Relaxed structures: Cmcm AgCuS(100) on Pmn21 AgCd2GaS4(010)

1 cell of AgCuS(100) on 1 of AgCd2GaS4(010), with [010] along [001]; the film is strained by +0.3% and −1.6% in the plane and +1.0% along its normal. The learned potential PET-MAD placed the film on the substrate, for up to three pairs of terminations. DFT then relaxed up to 6 Å on each side of the interface, with the rest of the substrate held and the rest of the film rigid, and the same atoms of each slab alone.

The interface (32 Ag, 16 Cd, 24 Cu, 8 Ga and 56 S atoms), relaxed in r2SCAN+rVV10:
136
Lattice="6.6091 0 0 0 8.1352 0 0 0 64" pbc="T T F"
S 6.037 2.192 7.131
S 6.035 5.959 7.142
Cd 3.757 2.042 7.907
Cd 3.752 6.091 7.915
Ga 0.026 4.073 8.211
S 2.34 4.066 8.185
Ag 6.53 0.011 8.336
S 2.523 0.002 8.646
S 5.902 4.068 10.434
Ag 3.346 4.065 10.545
Ga 3.315 0 10.784
S 5.591 0 10.766
S 2.567 1.896 11.763
Cd 0.03 2.056 11.771
Cd 0.03 6.079 11.771
S 2.567 6.239 11.763
Cd 3.335 2.011 14.186
S 5.872 2.171 14.194
S 5.872 5.964 14.194
Cd 3.335 6.124 14.186
Ga 0.011 4.068 15.216
S 2.287 4.068 15.203
Ag 0.008 0 15.317
S 2.542 0 15.501
S 5.847 4.068 17.358
Ag 3.312 4.068 17.542
Ga 3.316 0 17.644
S 5.591 0 17.656
S 2.567 1.896 18.666
Cd 0.03 2.056 18.673
Cd 0.03 6.079 18.673
S 2.567 6.239 18.666
Cd 3.335 2.011 21.088
S 5.872 2.171 21.096
S 5.872 5.964 21.096
Cd 3.335 6.124 21.088
Ga 0.011 4.068 22.118
S 2.287 4.068 22.106
Ag 0.008 0 22.22
S 2.542 0 22.404
S 5.847 4.068 24.26
Ag 3.312 4.068 24.444
Ga 3.316 0 24.546
S 5.591 0 24.558
S 2.567 1.896 25.568
Cd 0.03 2.056 25.576
Cd 0.03 6.079 25.576
S 2.567 6.239 25.568
Cd 3.329 2.026 27.99
S 5.86 2.175 27.982
S 5.845 5.957 27.985
Cd 3.312 6.135 27.993
S 2.27 4.075 29
Ga 6.605 4.071 29.006
Ag 6.591 8.129 29.091
S 2.511 0.018 29.279
S 5.812 4.004 31.142
Ga 3.26 0.059 31.434
Ag 3.277 4.329 31.352
S 5.536 8.114 31.414
Cd 0.192 1.992 32.294
S 2.764 2.031 32.406
Cd 6.43 6.051 32.501
S 2.327 6.364 32.47
Cu 2.96 1.819 34.619
S 4.924 5.734 34.619
Cu 2.646 6.183 34.672
Ag 5.223 0.058 34.868
S 0.609 1.61 34.85
Ag 6.51 3.927 34.995
Ag 2.472 4.028 36.502
S 1.429 6.207 36.55
S 3.996 2.148 36.56
Cu 5.732 6.079 36.667
Ag 2.935 8.099 36.714
Cu 6.235 1.938 36.813
Cu 3.052 2.025 38.591
Ag 6.101 4.037 38.624
Cu 2.357 6.036 38.587
S 4.66 6.015 38.617
S 0.783 1.948 38.684
Ag 6.011 8.055 38.667
S 4.048 1.988 40.598
Cu 6.315 1.988 40.598
Ag 2.704 4.022 40.597
S 1.359 6.056 40.599
Cu 5.701 6.055 40.599
Ag 2.705 8.088 40.6
S 0.743 1.988 42.584
Cu 3.011 1.988 42.584
Ag 6.008 4.022 42.584
Cu 2.396 6.055 42.585
S 4.664 6.056 42.585
Ag 6.009 8.088 42.586
S 4.048 1.988 44.571
Cu 6.315 1.988 44.571
Ag 2.704 4.022 44.57
S 1.359 6.056 44.571
Cu 5.701 6.055 44.571
Ag 2.705 8.088 44.572
S 0.743 1.988 46.557
Cu 3.011 1.988 46.557
Ag 6.008 4.022 46.556
Cu 2.396 6.055 46.557
S 4.664 6.056 46.557
Ag 6.009 8.088 46.559
S 4.048 1.988 48.543
Cu 6.315 1.988 48.543
Ag 2.704 4.022 48.542
S 1.359 6.056 48.543
Cu 5.701 6.055 48.543
Ag 2.705 8.088 48.545
S 0.743 1.988 50.529
Cu 3.011 1.988 50.529
Ag 6.008 4.022 50.528
Cu 2.396 6.055 50.529
S 4.664 6.056 50.529
Ag 6.009 8.088 50.531
S 4.068 2.002 52.509
Cu 6.379 1.989 52.51
S 1.337 6.07 52.512
Cu 5.63 6.058 52.512
Ag 2.694 4.029 52.637
Ag 2.73 8.086 52.651
Ag 6.035 4.03 54.214
Ag 6 8.089 54.221
S 0.851 1.983 54.501
S 4.558 6.05 54.508
Cu 3.429 1.985 54.655
Cu 1.971 6.046 54.661
Cu 5.782 1.996 55.87
Cu 6.232 6.055 55.879
Ag 2.71 4.022 56.395
Ag 2.695 8.086 56.384
S 3.892 1.984 56.864
S 1.512 6.051 56.874

The strained slab of Cmcm AgCuS(100) alone (24 Ag, 24 Cu and 24 S atoms), relaxed in r2SCAN+rVV10:
72
Lattice="6.6091 0 0 0 8.1352 0 0 0 35.84" pbc="T T F"
S 0.565 1.833 6.644
S 4.812 5.9 6.643
Ag 6.146 3.96 7.159
Ag 5.842 8.027 7.158
Cu 2.418 1.899 7.689
Cu 2.959 5.968 7.688
Cu 6.591 1.904 8.839
Cu 5.392 5.969 8.839
S 4.093 2.301 8.976
S 1.284 6.368 8.976
Ag 1.902 3.95 9.191
Ag 3.475 8.018 9.19
Ag 6.047 3.949 10.812
Ag 5.943 8.016 10.804
Cu 3.048 2.029 10.924
Cu 2.332 6.097 10.924
S 0.747 1.869 10.958
S 4.633 5.937 10.959
S 4.035 2.003 12.923
Cu 6.303 2.003 12.923
Ag 2.691 4.038 12.922
S 1.347 6.071 12.923
Cu 5.688 6.071 12.923
Ag 2.692 8.104 12.925
S 0.73 2.003 14.909
Cu 2.998 2.003 14.909
Ag 5.995 4.038 14.908
Cu 2.383 6.071 14.91
S 4.651 6.071 14.909
Ag 5.996 8.104 14.911
S 4.035 2.003 16.895
Cu 6.303 2.003 16.895
Ag 2.691 4.038 16.894
S 1.347 6.071 16.896
Cu 5.688 6.071 16.896
Ag 2.692 8.104 16.897
S 0.73 2.003 18.881
Cu 2.998 2.003 18.882
Ag 5.995 4.038 18.881
Cu 2.383 6.071 18.882
S 4.651 6.071 18.882
Ag 5.996 8.104 18.883
S 4.035 2.003 20.868
Cu 6.303 2.003 20.868
Ag 2.691 4.038 20.867
S 1.347 6.071 20.868
Cu 5.688 6.071 20.868
Ag 2.692 8.104 20.869
S 0.73 2.003 22.854
Cu 2.998 2.003 22.854
Ag 5.995 4.038 22.853
Cu 2.383 6.071 22.854
S 4.651 6.071 22.854
Ag 5.996 8.104 22.856
S 4.056 2.017 24.834
Cu 6.366 2.004 24.834
S 1.325 6.086 24.837
Cu 5.617 6.074 24.837
Ag 2.681 4.045 24.962
Ag 2.717 8.101 24.976
Ag 6.022 4.045 26.538
Ag 5.987 8.104 26.545
S 0.838 1.998 26.826
S 4.545 6.065 26.833
Cu 3.416 2 26.98
Cu 1.958 6.061 26.985
Cu 5.769 2.011 28.194
Cu 6.22 6.071 28.204
Ag 2.697 4.037 28.719
Ag 2.682 8.102 28.709
S 3.879 1.999 29.189
S 1.5 6.066 29.199
